Relaxed structures from a DFT study of a Si dangling bond (backed by two Si and one Ge, a centre of the Pb family) near the interface of SiO2 on Si0.75Ge0.25(001) strained to Si

They can include metastable forms and reference structures, such as a clean host or a free molecule. Learned potentials proposed many of the starting structures, and made any amorphous part.

A reaction's end (Ge20H6O69Si113), relaxed in HSE06:
208
Lattice="10.8886 0 0 0 10.8886 0 0.5327 0.1803 30.2467" pbc="T T T"
O 2.829 8.194 0.175
O 8.331 2.715 0.276
Si 4.414 4.131 0.64
Si 1.67 7.1 0.61
Si 3.948 9.317 0.646
Si 1.293 1.276 0.715
Si 7.255 1.569 0.774
Si 7.473 7.383 0.785
Si 9.161 9.111 0.762
Si 9.447 3.783 0.856
Si 2.831 5.424 1.861
Si 2.83 0.033 1.98
Si 8.332 5.527 1.989
Si 0.109 8.203 1.977
Si 5.596 8.205 1.955
Si 5.686 2.773 2.055
Si 8.301 10.854 2.103
Si 0.063 2.609 2.18
Si 4.221 1.405 3.325
Si 1.518 4.072 3.321
Si 4.22 6.781 3.269
Si 7.007 4.149 3.402
Si 9.715 6.809 3.385
Si 1.483 9.55 3.353
Si 6.867 9.553 3.414
Si 9.627 1.281 3.521
Si 2.89 2.763 4.711
Ge 5.547 5.448 4.748
Si 2.889 8.177 4.659
Si 8.313 8.191 4.712
Si 8.325 2.759 4.778
Ge 0.157 5.411 4.763
Ge 0.137 10.822 4.842
Ge 5.52 10.915 4.789
Ge 1.555 6.837 6.128
Ge 6.961 6.841 6.146
Si 4.171 9.503 6.144
Ge 1.533 1.398 6.15
Ge 6.946 1.412 6.174
Si 4.205 4.079 6.157
Si 9.676 4.059 6.179
Si 9.625 9.478 6.192
Si 5.564 2.76 7.546
Si 8.319 5.429 7.52
Si 2.889 5.453 7.536
Si 0.133 8.155 7.527
Si 5.563 8.198 7.528
Si 2.859 10.876 7.53
Si 8.311 10.888 7.542
Si 0.139 2.727 7.556
Si 4.202 1.384 8.864
Si 9.652 1.37 8.914
Si 1.531 4.077 8.879
Si 6.964 4.082 8.897
Si 4.224 6.833 8.908
Si 9.669 6.791 8.872
Si 1.494 9.514 8.882
Si 6.941 9.535 8.89
Si 2.903 2.757 10.249
Si 8.324 8.164 10.212
Si 8.311 2.743 10.288
Ge 5.591 5.44 10.29
Ge 11.02 5.404 10.261
Si 2.87 8.206 10.268
Ge 5.546 10.91 10.258
Ge 11.009 10.857 10.292
Ge 1.553 1.391 11.646
Ge 6.902 1.414 11.703
Si 4.231 4.071 11.693
Si 9.669 4.063 11.691
Ge 1.527 6.797 11.662
Ge 7.003 6.835 11.686
Si 9.614 9.469 11.651
Si 4.189 9.569 11.673
Si 11.042 2.707 13.026
Si 10.978 8.116 13.016
Si 5.585 8.237 12.988
Si 8.221 10.803 12.983
Si 2.916 5.441 13.059
Si 8.359 5.43 13.087
Si 2.898 10.948 13.093
Si 5.541 2.779 13.16
Si 9.622 1.261 14.225
Si 1.489 9.475 14.274
Si 1.575 4.032 14.377
Si 4.303 6.869 14.36
Si 6.873 9.529 14.448
Si 6.994 4.125 14.481
Si 9.653 6.821 14.492
Si 4.219 1.399 14.576
Si 3.119 8.463 15.615
Si 10.928 10.743 15.564
Si 8.35 2.596 15.66
Ge 11.032 5.322 15.761
Ge 5.805 5.735 15.832
Si 8.253 8.201 15.81
Si 3.01 2.942 15.928
Ge 5.513 10.837 15.974
O 1.041 0.927 16.286
H 1.99 7.554 16.331
Si 10.014 3.569 16.97
Si 4.233 4.561 17.027
Si 7.285 1.115 17.136
Si 9.438 9.733 17.059
Si 1.669 6.313 17.258
Si 3.7 9.9 17.334
O 2.271 2.675 17.426
Si 0.785 2.013 17.452
Ge 6.879 7.215 17.513
O 3.063 5.603 17.599
O 8.402 10.891 17.615
O 5.017 3.932 18.301
H 9.569 4.022 18.296
O 6.84 2.009 18.429
O 10.058 8.932 18.354
O 1.072 7.069 18.535
Si 5.226 8.636 18.546
O 11.194 1.23 18.778
Si 6.315 3.388 19.087
O 7.511 4.487 19.142
O 9.534 6.431 19.197
Si 10.597 7.656 19.192
Si 7.953 6.042 19.386
O 5.939 9.852 19.434
O 4.7 7.574 19.715
Si 10.908 1.256 20.363
O 5.819 3.102 20.579
O 9.32 1.202 20.726
O 11.006 8.163 20.664
O 0.655 2.625 20.901
Si 5.627 10.413 20.921
O 4.63 0.791 20.993
O 7.729 6.325 20.98
O 0.684 10.797 20.979
O 3.241 2.976 21.236
Si 4.537 7.692 21.323
Si 4.696 2.34 21.446
O 7.021 10.91 21.549
O 1.584 4.979 21.632
Si 10.91 9.465 21.618
O 3.019 7.281 21.703
Si 8.57 0.274 21.835
Si 1.772 3.361 21.795
O 4.917 9.211 21.753
O 9.332 9.737 21.861
O 5.495 6.693 22.149
Si 6.979 6.124 22.405
Si 2.318 6.097 22.544
O 6.939 4.568 22.867
O 5.196 2.525 22.975
O 0.76 9.184 23.015
O 8.707 0.976 23.274
O 1.512 2.838 23.296
O 3.455 5.279 23.35
O 1.321 6.715 23.644
O 7.658 6.966 23.612
Si 6.171 3.502 23.822
H 1.943 3.259 24.043
Si 0.633 8.073 24.175
O 9.985 7.749 24.453
Si 8.072 1.227 24.727
O 7.181 2.574 24.669
O 5.295 4.34 24.893
Si 3.897 5.132 24.884
Si 8.556 7.232 24.931
O 7.177 10.822 25.162
O 2.712 4.238 25.546
O 1.312 8.612 25.519
O 4.053 6.58 25.563
O 9.307 1.472 25.739
O 8.723 5.841 25.758
O 7.944 8.388 25.896
O 5.431 8.842 25.966
H 2.793 10.596 26.048
Si 6.873 9.575 26.158
O 0.75 2.703 26.405
Si 2.116 9.441 26.648
Si 4.532 7.673 26.656
Si 10.142 2.253 26.87
Si 2.023 3.588 26.852
O 9.35 3.631 27.218
Si 8.968 5.211 27.228
O 3.226 8.411 27.267
O 3.122 2.652 27.571
O 5.305 4.167 27.663
O 6.912 10.204 27.657
O 1.618 4.793 27.834
O 5.382 6.848 27.772
O 1.08 9.975 27.773
O 10.182 6.042 27.936
O 5.358 1.465 28.001
O 10.328 1.193 28.089
O 7.601 5.396 28.061
Si 4.567 2.847 28.259
Si 6.02 5.468 28.337
Si 6.152 0.252 28.736
Si 0.575 5.548 28.802
Si 11.016 10.786 28.795
O 9.925 9.762 29.43
O 1.386 6.741 29.53
H 7.729 7.321 29.599
O 5.115 10.211 29.562
O 7.222 0.954 29.712
O 4.407 3.158 29.841
O 10.907 4.483 29.87
O 5.771 5.386 29.942
H 2.385 2.402 29.997
O 0.962 0.375 30.087
